Relaxed structures: amorphous SiO2/HfO2 with an oxide layer of 75% Na and 25% B

Each slab has the added oxide between SiO2 below and HfO2 above. Learned potentials melted, quenched and relaxed it. DFT then relaxed only its middle, for up to 12 steps.

A slab (B2Hf24Na6O102Si24), relaxed in r2SCAN:
158
Lattice="10.5 0 0 0 10.5 0 0 0 28" pbc="T T F"
O 7.792 6.409 5.156
O 9.318 0.576 5.269
O 4.4 3.028 5.346
O 6.5 4.325 5.309
O 5.131 6.697 5.264
O 0.735 9.336 5.293
O 9.634 3.344 5.44
O 1.735 3.892 5.531
O 7.236 1.981 5.595
O 10.344 5.91 5.647
O 2.828 7.731 5.553
Si 6.416 5.857 5.731
Si 8.843 1.992 5.93
Si 5.953 2.95 5.911
O 9.013 8.357 5.909
Si 9.833 9.723 6.006
Si 0.259 4.372 6.05
Si 9.035 6.769 6.111
Si 2.049 9.017 6.151
Si 3.193 3.701 6.259
O 2.794 10.474 6.258
Si 3.943 6.858 6.366
O 3.531 5.275 6.74
O 3.059 2.506 7.381
O 6.294 5.914 7.36
O 9.304 1.963 7.499
O 5.747 2.725 7.5
Si 2.815 0.906 7.611
O 4.352 7.884 7.603
O 1.593 8.544 7.633
O 9.842 10.011 7.606
O 0.318 4.396 7.678
O 8.743 6.346 7.684
Si 10.226 0.905 8.333
O 1.346 0.961 8.302
O 3.918 0.04 8.496
Si 7.461 5.685 8.462
O 7.516 4.09 8.779
Si 4.289 8.975 8.81
Si 6.308 3.041 8.943
O 1.597 6.332 9.123
Si 1.641 7.96 9.125
Si 0.713 4.938 9.158
O 5.708 8.956 9.528
O 4.992 3.586 9.717
O 6.892 1.772 9.756
O 3.086 8.387 9.795
O 9.825 1.2 9.861
O 1.534 3.775 9.92
O 7.093 6.297 9.915
O 0.463 8.672 9.938
O 9.926 5.351 10.071
O 8.318 9.207 10.196
Si 6.783 9.054 10.732
O 2.767 1.394 10.769
Si 9.733 8.918 10.958
Si 2.041 2.72 11.059
Si 6.838 1.464 11.34
Si 4.825 3.731 11.314
Si 9.903 1.268 11.472
O 6.403 10.431 11.54
O 5.4 5.222 11.614
Si 9.659 5.913 11.579
Si 6.802 6.173 11.622
O 6.651 7.812 11.748
O 3.256 3.711 11.845
Na 3.18 6.354 11.841
O 9.583 7.541 11.771
O 0.583 2.328 11.924
O 10.101 10.203 11.908
O 8.358 1.736 11.995
O 5.692 2.473 11.957
O 8.192 5.362 12.024
Na 3.41 10.243 12.081
O 0.516 5.52 12.443
O 4.478 7.777 13.288
O 6.46 6.329 13.509
B 0.746 6.398 13.621
O 1.876 7.136 13.622
O 6.86 3.666 14.001
B 5.342 6.984 13.966
Na 0.973 2.708 14.243
O 6.657 0.669 14.3
Na 4.917 2.282 14.272
O 3.065 10.291 14.404
O 9.743 1.312 14.566
Hf 7.94 2.103 14.556
O 10.319 6.315 14.6
Hf 3.167 8.35 14.788
Hf 6.604 5.14 15.309
O 5.028 6.643 15.275
O 8.489 3.947 15.908
O 5.008 4.05 15.927
O 1.056 4.217 16.029
Na 3.105 5.27 15.984
O 4.71 9.249 15.983
O 1.233 9.409 16.002
O 8.463 9.447 15.984
O 1.503 1.478 16.063
Hf 6.432 10.305 16.139
Hf 10.213 0.263 16.235
Hf 9.929 5.415 16.308
Hf 3.158 0.3 16.531
O 5.022 1.289 16.546
O 7.677 1.499 16.538
O 7.861 6.45 16.489
O 2.627 7.289 16.496
O 10.237 6.971 17.517
Hf 8.445 8.173 17.541
Hf 1.352 2.914 17.585
Na 4.762 7.682 17.606
Hf 1.355 8.231 17.64
O 10.09 1.712 17.666
Hf 8.414 2.936 17.729
Hf 4.697 3.057 17.657
O 3.055 1.8 17.926
O 6.759 9.297 17.981
O 6.599 3.868 18.112
O 10.016 4.234 18.125
O 3.082 4.261 18.081
O 2.902 9.548 18.109
O 10.073 9.475 18.066
O 1.334 2.981 19.771
O 4.832 2.982 19.77
O 8.332 2.983 19.772
O 1.334 8.233 19.762
O 4.835 8.234 19.762
O 8.336 8.233 19.764
O 1.334 0.26 19.96
O 4.839 0.261 19.959
O 8.337 0.262 19.957
O 1.335 5.508 19.96
O 4.831 5.508 19.958
O 8.333 5.51 19.96
Hf 6.582 4.394 20.25
Hf 3.086 9.645 20.243
Hf 6.587 9.645 20.243
Hf 10.085 9.644 20.246
Hf 3.082 4.391 20.253
Hf 10.082 4.393 20.252
Hf 1.335 6.98 21.348
Hf 4.833 6.981 21.346
Hf 8.334 6.981 21.348
Hf 1.335 1.728 21.354
Hf 4.837 1.728 21.353
Hf 8.336 1.729 21.354
O 3.082 3.021 21.728
O 6.58 3.026 21.726
O 10.086 3.023 21.726
O 3.083 8.274 21.715
O 6.584 8.276 21.718
O 10.087 8.274 21.72
O 3.087 0.579 21.773
O 6.589 0.582 21.775
O 10.082 0.58 21.778
O 3.085 5.831 21.777
O 6.582 5.835 21.772
O 10.083 5.833 21.775

A slab (B2Hf24Na6O102Si24), relaxed in r2SCAN:
158
Lattice="10.5 0 0 0 10.5 0 0 0 28" pbc="T T F"
O 3.676 7.601 5.103
O 3.082 10.198 5.237
O 5.307 5.463 5.318
O 2.122 2.226 5.4
O 2.661 4.949 5.393
O 0.123 4.007 5.595
O 5.762 9.239 5.61
Si 3.829 6.07 5.7
O 0.396 0.261 5.828
O 7.292 7.121 5.843
Si 4.127 9.036 5.782
O 7.866 4.524 5.852
O 8.358 9.813 5.907
Si 1.979 0.696 5.976
O 8.884 2.026 5.953
Si 1.704 3.715 5.956
Si 6.698 5.622 6.199
Si 9.169 3.607 6.277
Si 7.172 8.71 6.276
Si 9.377 0.523 6.405
O 3.804 6.419 7.283
O 4.008 9.13 7.399
O 2.336 0.606 7.57
O 1.901 3.538 7.559
O 6.119 5.39 7.751
O 9.402 3.874 7.862
O 7.287 8.563 7.91
O 9.405 0.626 8.032
O 8.967 6.445 8.146
Si 3.455 10.267 8.394
Si 4.685 5.792 8.474
Si 9.754 5.168 8.767
O 0.86 5.498 8.819
Si 8.414 7.812 8.82
O 4.608 0.813 8.917
O 9.779 8.711 8.922
Si 2.002 4.309 8.969
O 3.561 4.753 9.075
Si 9.516 10.256 9.351
O 2.907 9.403 9.663
O 5.024 6.675 9.758
O 8.034 10.426 9.931
O 1.566 3.389 10.231
O 9.291 4.974 10.276
O 7.807 7.691 10.307
Na 1.155 7.805 10.263
O 0.069 0.061 10.523
Si 4.793 1.325 10.507
O 5.502 9.093 10.511
O 4.266 2.821 10.718
Si 3.934 9.284 10.948
O 6.312 1.389 11.066
Si 6.742 8.351 11.328
Si 7.569 0.458 11.371
Si 4.681 6.688 11.36
O 3.945 0.309 11.505
O 3.527 7.856 11.622
Si 1.262 3.191 11.84
O 4.155 5.277 11.793
Si 9.788 5.444 11.834
O 0.443 6.535 11.828
Si 10.311 0.596 12.06
O 8.786 1.296 12.054
Si 4.104 3.695 12.086
O 6.008 7.169 12.139
O 7.317 9.589 12.225
O 0.985 1.649 12.266
O 10.481 3.981 12.334
O 2.614 3.51 12.665
O 8.5 5.591 12.723
O 5.266 3.235 13.078
Na 7.868 3.527 13.106
O 10.171 9.992 13.196
Na 2.09 7.025 13.713
O 1.914 9.324 13.675
B 0.644 9.199 13.987
Na 8.742 6.903 14.42
Si 5.244 3.51 14.734
O 4.878 5.105 14.705
Na 8.467 10.032 14.726
Na 2.636 0.631 14.823
O 0.028 8.438 14.945
O 7.139 8.319 15.027
O 6.763 3.054 15.091
O 3.907 7.218 15.209
O 4.043 2.561 15.276
B 4.849 6.277 15.436
O 5.691 6.433 16.528
O 1.697 1.718 16.82
O 8.959 1.74 16.805
O 1.711 6.983 16.847
O 8.902 6.952 16.795
O 1.923 9.525 16.813
O 1.746 4.237 16.924
O 8.953 4.255 16.916
Hf 7.114 8.125 16.864
O 5.226 9.248 16.938
O 8.816 9.511 16.912
Hf 3.426 8.144 17.023
Hf 7.309 3.035 17.062
O 5.316 3.846 17.098
Hf 0.04 8.175 17.073
Hf 3.381 2.994 17.172
Hf 0.08 2.912 17.367
O 6.826 1.353 18.078
O 3.752 1.353 18.26
Hf 1.816 0.286 18.385
Hf 8.78 0.31 18.372
Hf 5.414 5.448 18.416
Hf 1.804 5.634 18.412
Hf 8.833 5.664 18.424
O 3.702 6.658 18.381
Hf 5.323 0.024 18.473
O 7.044 6.661 18.593
O 0.063 6.746 18.68
O 0.063 1.462 18.759
O 7.165 4.125 18.85
O 0.118 9.45 18.778
O 0.099 4.204 18.922
O 3.506 4.178 18.888
O 3.498 9.385 18.89
O 7.101 9.456 18.883
O 1.829 0.075 20.538
O 5.329 0.078 20.532
O 8.82 0.077 20.535
O 1.831 5.327 20.542
O 5.333 5.33 20.544
O 8.822 5.328 20.546
O 1.834 2.798 20.731
O 5.33 2.801 20.736
O 8.829 2.802 20.734
O 1.832 8.048 20.734
O 5.335 8.048 20.737
O 8.831 8.048 20.734
Hf 0.082 3.915 21.023
Hf 3.582 3.915 21.025
Hf 7.08 3.918 21.028
Hf 0.081 9.163 21.019
Hf 3.584 9.162 21.018
Hf 7.082 9.164 21.018
Hf 1.831 1.326 22.121
Hf 5.33 1.324 22.121
Hf 8.828 1.327 22.12
Hf 1.833 6.578 22.126
Hf 5.334 6.577 22.131
Hf 8.831 6.578 22.13
O 0.074 0.03 22.491
O 3.583 0.028 22.491
O 7.077 0.031 22.492
O 0.082 2.471 22.543
O 0.083 5.281 22.498
O 3.582 5.28 22.5
O 7.079 5.281 22.508
O 0.082 7.724 22.548
O 3.582 7.723 22.548
O 3.579 2.47 22.55
O 7.08 2.473 22.55
O 7.084 7.726 22.552

A slab (B2Hf24Na6O102Si24), relaxed in r2SCAN:
158
Lattice="10.5 0 0 0 10.5 0 0 0 28" pbc="T T F"
O 2.317 4.683 5.197
O 4.77 3.497 5.391
O 10.159 4.002 5.36
O 4.715 6.122 5.468
O 7.372 3.883 5.749
Si 3.841 4.795 5.79
O 1.594 2.268 5.971
Si 1.159 3.825 5.986
O 6.919 7.622 6.002
O 6.469 1.469 6.223
O 2.811 0.039 6.343
Si 6.066 3.047 6.274
Si 8.874 3.632 6.311
O 8.157 9.908 6.344
Si 5.41 7.195 6.478
O 4.389 8.449 6.546
O 8.982 2.022 6.605
O 9.612 7.793 6.758
Si 7.846 0.887 6.9
Si 8.081 8.376 6.885
Si 2.26 1.358 7.12
Si 3.17 9.232 7.237
O 3.602 4.779 7.389
O 1.856 8.238 7.403
O 1.033 4.197 7.573
O 8.996 4.578 7.634
O 5.712 3.369 7.846
O 3.384 2.216 7.932
Si 0.318 7.854 7.879
O 5.585 6.609 7.993
O 1.217 0.791 8.223
Si 4.162 3.597 8.331
O 7.567 8.204 8.445
O 7.768 0.681 8.486
Si 10.361 4.846 8.487
O 3.718 9.927 8.613
O 0.245 6.421 8.652
O 10.392 9.069 8.855
Si 6.454 7.285 9.195
Si 0.574 10.436 9.409
Si 6.991 1.086 9.889
O 4.22 4.028 9.858
O 10.435 4.185 9.95
O 5.278 8.128 9.959
Si 4.552 9.575 9.951
O 5.679 0.182 10.078
O 10.073 0.966 10.091
O 6.414 2.572 10.198
O 7.178 6.353 10.3
O 1.638 9.929 10.471
Si 5.259 3.428 10.967
O 7.845 0.752 11.218
O 3.736 9.608 11.357
Si 9.39 1.159 11.544
Si 0.259 3.732 11.493
B 2.339 9.662 11.6
O 1.686 2.977 11.698
O 6.006 4.583 11.769
Na 3.807 6.957 11.785
O 9.528 2.734 11.909
Si 6.974 5.864 11.872
O 4.321 2.57 11.979
O 0.242 4.979 12.496
O 3.248 5.012 12.522
Na 5.34 0.493 12.63
Si 2.994 3.478 12.607
O 6.291 7.109 12.627
O 9.978 0.258 12.677
O 8.215 5.308 12.733
O 1.832 9.373 12.78
O 9.818 7.322 13.008
Si 9.65 5.768 13.404
Hf 10.393 9.056 13.646
O 4.116 7.857 13.838
O 2.953 2.872 14.141
Si 5.543 7.25 14.113
O 6.636 0.632 14.418
Na 7.415 2.985 14.441
Na 2.525 6.584 14.566
O 5.62 5.768 14.794
O 8.826 9.516 14.83
Na 3.067 9.557 14.884
O 9.759 5.4 14.971
O 6.383 8.416 14.977
Si 7.275 9.84 15.098
B 2.813 3.737 15.231
O 0.985 8.544 15.156
O 1.82 4.641 15.27
O 3.755 3.65 16.262
Na 5.359 1.5 16.485
O 6.678 3.487 16.665
Hf 5.431 5.124 16.707
Hf 0.398 5.159 16.712
O 7.094 9.989 16.749
O 4.31 6.925 16.809
O 4.405 9.911 16.754
O 1.778 10.393 16.846
O 1.722 6.713 16.911
O 6.834 6.637 17.038
O 1.117 3.142 17.113
Hf 0.641 8.491 17.108
Hf 5.62 8.411 17.298
Hf 0.452 1.287 17.429
O 9.748 7.09 17.383
O 9.004 1.735 17.594
O 9.228 4.662 17.913
O 9.928 9.926 17.939
O 3.956 1.643 18.337
Hf 7.794 3.245 18.311
Hf 2.897 3.333 18.345
O 4.193 4.926 18.428
Hf 8.183 6.485 18.436
Hf 3.235 10.27 18.375
Hf 8.079 10.41 18.445
Hf 3.068 6.706 18.454
O 1.769 8.507 18.828
O 1.647 5.048 18.87
O 4.344 8.471 18.858
O 7.176 8.504 18.853
O 1.523 1.43 19.001
O 6.886 1.474 18.953
O 6.867 4.959 18.968
O 2.857 3.243 20.565
O 8.108 3.24 20.568
O 2.852 6.75 20.563
O 8.104 6.739 20.567
O 2.859 10.241 20.56
O 8.11 10.234 20.568
O 0.331 3.243 20.756
O 5.584 3.241 20.762
O 0.328 6.743 20.756
O 5.579 6.741 20.759
O 0.333 10.242 20.755
O 5.584 10.241 20.761
Hf 1.449 1.492 21.046
Hf 1.446 4.995 21.047
Hf 1.448 8.493 21.044
Hf 6.699 1.49 21.054
Hf 6.696 4.993 21.053
Hf 6.697 8.491 21.052
Hf 4.112 3.24 22.149
Hf 9.364 3.24 22.149
Hf 4.109 6.742 22.147
Hf 9.362 6.741 22.149
Hf 4.112 10.24 22.146
Hf 9.367 10.238 22.148
O 2.82 1.493 22.517
O 8.073 1.493 22.523
O 2.817 4.997 22.518
O 8.07 4.993 22.522
O 2.819 8.497 22.518
O 8.07 8.49 22.525
O 0.013 1.49 22.569
O 5.261 1.49 22.575
O 0.011 4.992 22.572
O 5.257 4.992 22.575
O 0.013 8.491 22.572
O 5.26 8.489 22.574

A slab (B2Hf24Na6O102Si24), relaxed in r2SCAN:
158
Lattice="10.5 0 0 0 10.5 0 0 0 28" pbc="T T F"
O 1.498 8.148 5.013
O 4.139 8.991 5.143
O 9.318 9.075 5.115
O 3.448 6.298 5.433
O 6.758 9.815 5.383
Si 2.994 7.885 5.616
Si 0.307 8.926 5.804
O 0.81 10.486 5.907
Si 8.231 9.89 6.041
Si 5.265 9.789 6.069
O 5.073 0.924 6.243
O 8.931 0.849 6.433
O 4.364 3.748 6.474
O 0.397 2.699 6.685
Si 3.603 5.219 6.694
Si 0.012 1.104 6.796
Si 4.455 2.186 7.08
O 2.082 4.79 7.124
O 2.825 8.132 7.224
O 10.45 8.149 7.223
O 2.952 1.601 7.279
O 5.263 8.869 7.446
O 8.076 9.159 7.474
Si 1.056 3.74 7.794
O 4.382 6.175 7.802
O 8.307 6.559 7.894
Si 4.171 7.804 8.082
Si 9.045 8.014 8.052
O 0.596 0.721 8.294
O 5.297 2.321 8.479
Si 2.056 1.378 8.612
O 6.665 4.502 8.594
O 10.365 4.466 8.601
O 1.743 2.901 9.021
Si 7.431 5.88 9.086
O 3.039 0.497 9.546
Si 5.935 3.37 9.565
O 6.495 7.138 9.615
O 3.77 7.979 9.611
O 9.327 8.319 9.584
Na 9.289 1.684 9.879
Si 10.062 4.94 10.137
O 8.504 5.407 10.217
O 7.152 2.669 10.429
O 5.603 9.773 10.365
O 0.539 6.152 10.456
O 4.756 3.84 10.574
Si 4.153 0.106 10.699
Si 6.226 8.266 10.796
Si 9.172 8.755 11.115
O 10.3 3.748 11.2
Si 3.62 8.007 11.244
O 9.246 10.34 11.217
O 4.464 1.457 11.504
O 2.358 3.242 11.636
O 7.644 8.361 11.601
O 3.348 9.557 11.632
O 2.462 7.082 11.731
B 7.557 2.842 11.783
Si 3.986 3.053 11.84
O 5.11 7.617 11.777
Si 0.879 6.83 11.903
O 0.467 1.444 11.973
O 10.353 8.113 11.978
Si 0.874 2.996 12.219
O 8.405 1.918 12.287
O 7.146 3.881 12.507
Si 9.562 0.792 12.551
O 0.634 5.966 13.183
O 4.318 3.305 13.335
O 0.699 3.229 13.815
Na 7.636 7.414 13.84
Na 4.767 1.072 13.897
O 9.568 0.183 13.975
Si 7.277 4.145 14.164
O 2.02 8.314 14.239
O 6.5 5.545 14.332
O 8.893 4.291 14.49
Na 2.912 4.578 14.56
B 3.349 8.083 14.56
O 4.248 9.116 14.735
O 3.744 6.76 14.769
O 6.728 2.883 14.986
Si 10.333 3.863 15.107
Hf 0.653 6.965 15.064
O 9.317 7.517 15.323
Na 0.951 10.156 15.283
O 0.758 5.055 15.67
Na 8.428 1.199 15.771
O 6.621 7.946 15.827
Hf 5.398 6.25 15.94
O 5.188 0.995 16.018
O 10.183 2.851 16.38
Hf 5.225 9.547 16.518
O 4.121 4.566 16.612
Hf 5.532 2.848 16.721
O 1.3 7.706 16.744
O 6.591 4.831 16.898
Hf 8.374 8.306 16.948
O 9.935 9.684 16.929
O 7.233 10.038 17.064
O 3.261 9.92 17.209
O 4.609 7.627 17.316
O 6.834 2.255 18.034
Hf 2.708 7.943 17.981
O 3.908 2.365 18.07
O 7.968 6.83 18.205
O 1.303 1.253 18.406
Hf 10.477 2.889 18.42
Hf 3.461 4.456 18.581
O 2.593 6.168 18.621
Hf 7.282 5.087 18.732
Hf 10.468 10.214 18.716
Hf 7.24 0.495 18.83
Hf 3.307 0.633 18.751
O 9.22 1.35 18.774
O 5.27 10.227 18.877
O 1.651 3.734 19.201
O 8.913 4.03 19.158
O 8.661 9.353 19.235
O 5.36 4.373 19.261
O 1.808 9.29 19.266
O 0.038 0.084 20.893
O 3.523 0.077 20.887
O 7.042 0.079 20.892
O 0.039 5.334 20.888
O 3.539 5.33 20.891
O 7.021 5.332 20.893
O 0.033 2.811 21.09
O 3.532 2.8 21.074
O 7.027 2.806 21.08
O 0.038 8.057 21.08
O 3.536 8.053 21.082
O 7.039 8.057 21.09
Hf 1.786 3.924 21.371
Hf 5.278 3.926 21.375
Hf 8.78 3.921 21.373
Hf 1.786 9.174 21.373
Hf 5.285 9.168 21.372
Hf 8.789 9.175 21.379
Hf 0.034 1.338 22.477
Hf 3.53 1.337 22.469
Hf 7.03 1.34 22.471
Hf 0.038 6.59 22.471
Hf 3.535 6.586 22.475
Hf 7.034 6.586 22.477
O 1.782 0.046 22.849
O 5.28 0.046 22.835
O 1.787 5.296 22.843
O 8.783 5.296 22.839
O 8.788 0.048 22.85
O 1.787 2.488 22.899
O 5.277 2.486 22.899
O 8.776 2.487 22.898
O 5.28 5.294 22.853
O 1.785 7.738 22.901
O 5.284 7.736 22.902
O 8.79 7.736 22.902

A slab (B2Hf24Na6O102Si24), relaxed in r2SCAN:
158
Lattice="10.5 0 0 0 10.5 0 0 0 28" pbc="T T F"
O 9.98 6.447 5.033
O 8.835 9.25 5.054
O 1.002 4.284 5.379
O 8.344 1.584 5.46
Si 9.176 7.733 5.671
O 4.013 0.08 5.835
O 3.7 4.014 5.796
O 8.813 4.104 5.774
O 5.351 8.254 5.827
O 2.123 1.965 5.9
Si 10.143 5.045 5.873
O 7.734 7.048 5.864
Si 8.335 0.041 5.983
O 6.27 3.27 6.045
Si 2.203 3.553 6.205
Si 7.845 2.907 6.296
O 1.362 9.98 6.258
O 6.756 10.362 6.322
O 5.545 5.747 6.415
Si 2.582 0.539 6.487
Si 6.294 7.138 6.544
Si 5.262 9.753 6.451
Si 5.084 4.227 6.613
O 10.095 8.07 6.968
O 9.394 0.018 7.238
Si 0.196 9.522 7.324
O 10.331 5.324 7.476
O 1.98 3.914 7.793
O 7.871 2.614 7.911
O 4.989 9.603 8.038
O 2.798 0.661 8.086
O 6.611 7.559 8.092
O 4.756 4.007 8.182
Na 5.287 1.185 8.484
Si 0.583 4.335 8.522
O 10.26 2.956 8.695
O 0.914 9.46 8.772
Si 8.708 3.007 9.251
Si 2.157 10.361 9.34
Si 6.621 7.158 9.632
Si 5.097 4.371 9.711
O 8.543 4.554 9.742
O 5.974 5.696 9.752
O 0.992 5.12 9.853
O 3.184 9.406 10.115
O 6.349 0.397 10.234
O 5.824 3.05 10.224
O 1.589 0.931 10.427
O 8.231 2.148 10.545
O 8.033 6.963 10.497
O 5.81 8.253 10.501
O 3.824 4.758 10.647
Si 6.627 1.778 10.878
Si 4.363 8.782 11
Si 8.438 5.459 11.098
Si 0.865 4.805 11.419
O 3.704 7.389 11.56
Na 7.449 9.513 11.613
O 1.153 3.243 11.692
O 9.925 5.429 11.836
Si 3.595 5.818 11.849
Si 1.638 1.702 11.852
O 7.427 4.943 12.223
O 4.625 9.802 12.247
O 2.013 5.604 12.256
O 3.173 1.561 12.41
O 5.924 1.722 12.392
Na 0.212 9.142 12.704
Si 4.604 0.844 12.824
O 0.514 1.048 12.816
O 4.538 5.435 13.111
O 8.778 10.292 13.282
O 8.711 2.531 13.406
Si 9.532 1.159 13.604
Hf 7.508 4.019 14.025
B 4.978 6.015 14.294
O 4.681 0.622 14.421
Na 2.063 6.154 14.379
O 1.242 8.264 14.416
O 6.227 5.827 14.826
O 6.041 3.114 14.963
O 4.149 6.769 15.07
Na 3.289 9.264 15.136
O 9.946 1.164 15.215
O 8.789 4.75 15.292
Na 8.134 9.764 15.531
O 1.803 0.769 15.624
O 9.374 7.731 15.773
Si 0.475 7.999 15.765
B 0.592 1.313 15.909
Hf 5.345 1.64 16.001
O 1.025 6.512 16.4
Hf 5.592 6.808 16.718
O 7.098 1.197 16.783
Hf 9.134 5.936 16.758
O 6.524 8.574 16.82
O 3.833 2.623 17.007
O 0.761 9.053 16.961
O 0.606 2.016 17.142
O 4.257 0.088 17.169
O 3.845 7.89 17.337
Hf 2.531 1.032 17.523
O 7.405 6.324 17.582
O 4.455 5.369 17.782
Hf 2.507 6.385 17.797
O 9.995 4.812 18.085
O 8.872 10.059 18.546
O 2.159 4.611 18.612
Hf 7.461 8.411 18.634
Hf 7.451 1.188 18.691
Hf 4.034 3.635 18.738
Hf 0.398 3.305 18.754
Hf 4.323 9.241 18.759
Hf 0.243 9.14 18.862
O 2.272 10.075 18.878
O 6.183 10.12 19.027
O 9.38 7.622 19.11
O 9.211 2.204 19.243
O 2.343 2.26 19.203
O 5.725 2.389 19.151
O 1.925 7.501 19.236
O 5.654 7.612 19.228
O 0.475 3.526 20.864
O 3.973 3.524 20.867
O 7.478 3.529 20.869
O 0.479 8.775 20.876
O 3.988 8.778 20.875
O 7.484 8.78 20.879
O 0.48 1.001 21.058
O 3.979 1.002 21.064
O 7.48 1.005 21.071
O 0.48 6.254 21.062
O 3.979 6.255 21.062
O 7.479 6.256 21.069
Hf 2.229 2.12 21.349
Hf 5.729 2.12 21.355
Hf 9.231 2.121 21.352
Hf 2.23 7.371 21.357
Hf 5.731 7.372 21.361
Hf 9.231 7.374 21.362
Hf 0.477 4.784 22.447
Hf 3.976 4.785 22.448
Hf 7.478 4.785 22.453
Hf 0.482 10.038 22.454
Hf 3.981 10.036 22.456
Hf 7.481 10.038 22.46
O 2.226 3.495 22.817
O 5.727 3.495 22.823
O 9.229 3.496 22.821
O 2.233 8.746 22.826
O 5.731 8.748 22.831
O 9.232 8.747 22.834
O 2.228 0.688 22.88
O 5.728 0.688 22.885
O 9.235 0.689 22.882
O 2.228 5.934 22.878
O 5.725 5.934 22.884
O 9.23 5.935 22.882

A slab (B2Hf24Na6O102Si24), relaxed in r2SCAN:
158
Lattice="10.5 0 0 0 10.5 0 0 0 28" pbc="T T F"
O 6.786 10.088 5.175
O 1.712 0.873 5.303
O 9.535 0.22 5.38
O 4.285 0.281 5.368
O 4.627 8.132 5.434
O 7.779 2.079 5.734
O 3.583 2.873 5.727
O 4.343 5.45 5.682
O 2.183 6.984 5.75
Si 5.308 9.598 5.785
Si 8.001 0.454 5.913
Si 3.167 1.306 5.936
Si 0.483 0.132 6.115
Si 3.774 6.914 6.146
O 9.868 6.897 6.059
O 8.024 4.979 6.326
O 0.832 9.074 6.388
Si 4.42 4.039 6.51
Si 0.841 7.464 6.537
Si 7.532 3.424 6.658
O 5.934 3.531 6.716
Si 8.569 6.41 6.948
O 7.524 7.674 7.19
O 5.565 9.463 7.382
O 7.997 10.326 7.442
O 3.092 1.121 7.541
O 0.487 0.898 7.561
O 3.866 6.94 7.79
Si 7.041 9.083 7.944
O 8.294 2.97 8.009
O 3.903 4.361 8.024
O 1.005 6.893 8.061
Si 1.804 0.98 8.506
O 9.058 6.115 8.459
Si 3.947 5.738 8.897
Si 10.379 6.642 9.231
O 2.042 10.086 9.287
Na 4.755 2.385 9.423
O 5.501 5.924 9.39
O 1.861 2.211 9.531
Si 8.168 2.361 9.535
O 6.962 8.989 9.544
O 9.472 1.345 9.82
O 6.744 1.791 9.809
O 10.318 8.062 10.009
O 3.094 5.609 10.298
O 4.443 9.505 10.294
O 10.389 5.521 10.407
O 8.608 3.57 10.582
Si 2.911 9.816 10.634
Si 5.936 9.117 10.802
O 7.642 5.952 10.884
Si 6.047 6.143 10.906
Si 2.131 2.12 11.142
Si 8.959 5.022 11.079
Si 9.92 1.088 11.349
O 3.22 3.264 11.415
Si 0.468 8.577 11.403
O 2.11 8.632 11.393
O 2.87 0.714 11.461
O 5.797 7.647 11.457
O 10.46 10.088 11.614
O 0.65 2.124 11.834
Si 3.53 4.851 11.785
O 5.161 5.103 11.803
O 6.429 10.19 11.896
O 8.61 1.319 12.221
O 0.1 7.567 12.592
O 9.24 5.188 12.682
Si 7.324 0.601 12.864
O 2.845 5.04 13.214
Si 9.674 6.568 13.491
O 6.645 1.968 13.567
Na 0.54 3.583 13.949
O 4.341 1.483 14.021
B 5.335 2.398 13.972
O 8.471 7.435 14.084
O 7.877 10.291 14.133
O 5.192 3.67 14.433
O 0.043 5.936 14.667
O 9.933 1.674 14.826
Na 7.098 4.908 14.824
O 4.592 6.485 14.819
Na 1.943 8.545 14.997
B 0.371 0.785 15.336
Hf 3.645 4.772 15.287
O 0.079 9.911 15.283
Hf 8.021 1.518 15.515
Hf 8.716 8.873 15.535
O 1.51 1.356 15.889
O 1.632 4.254 15.913
Hf 4.16 1.044 15.982
O 6.15 0.962 16.094
O 6.721 8.85 16.186
O 3.247 9.82 16.265
O 7.891 3.261 16.361
Hf 5.441 7.264 16.398
Hf 0.45 5.832 16.593
O 2.07 6.894 16.588
O 3.664 2.845 16.679
O 7.041 6.216 16.651
O 8.521 0.068 16.82
O 9.53 7.506 16.865
O 4.355 5.474 17.148
Hf 1.675 2.761 17.484
O 10.269 2.394 17.868
O 9.632 5.075 17.925
Hf 6.696 10.223 17.864
O 4.456 8.048 18.01
O 4.817 0.42 18.081
Hf 8.19 6.543 18.221
Hf 8.54 3.244 18.274
Hf 3.054 6.516 18.316
Hf 3.163 9.806 18.284
Na 5.107 3.336 18.452
Na 10.118 0.075 18.565
O 2.081 1.077 18.644
O 1.927 4.781 18.583
O 7.365 1.48 18.734
O 7.302 8.366 18.744
O 7.235 4.775 18.84
O 1.957 8.266 18.833
O 8.571 3.05 20.419
O 3.32 3.054 20.423
O 8.569 6.548 20.42
O 3.32 6.552 20.422
O 8.569 10.048 20.42
O 3.32 10.051 20.422
O 0.791 3.05 20.619
O 6.042 3.049 20.617
O 6.041 6.549 20.615
O 0.792 6.551 20.617
O 6.04 10.049 20.616
O 0.792 10.051 20.618
Hf 1.904 1.301 20.906
Hf 7.154 1.299 20.902
Hf 1.904 4.802 20.906
Hf 7.155 4.799 20.902
Hf 1.906 8.301 20.905
Hf 7.154 8.3 20.903
Hf 4.569 3.049 22.008
Hf 9.817 3.049 22.006
Hf 4.568 6.549 22.006
Hf 9.817 6.548 22.006
Hf 4.568 10.048 22.007
Hf 9.818 10.048 22.007
O 0.462 1.299 22.43
O 3.27 1.302 22.38
O 5.713 1.299 22.429
O 8.52 1.302 22.378
O 0.461 4.799 22.428
O 3.27 4.806 22.382
O 5.713 4.798 22.428
O 8.52 4.801 22.379
O 0.462 8.3 22.43
O 3.271 8.302 22.381
O 5.714 8.299 22.426
O 8.52 8.3 22.378
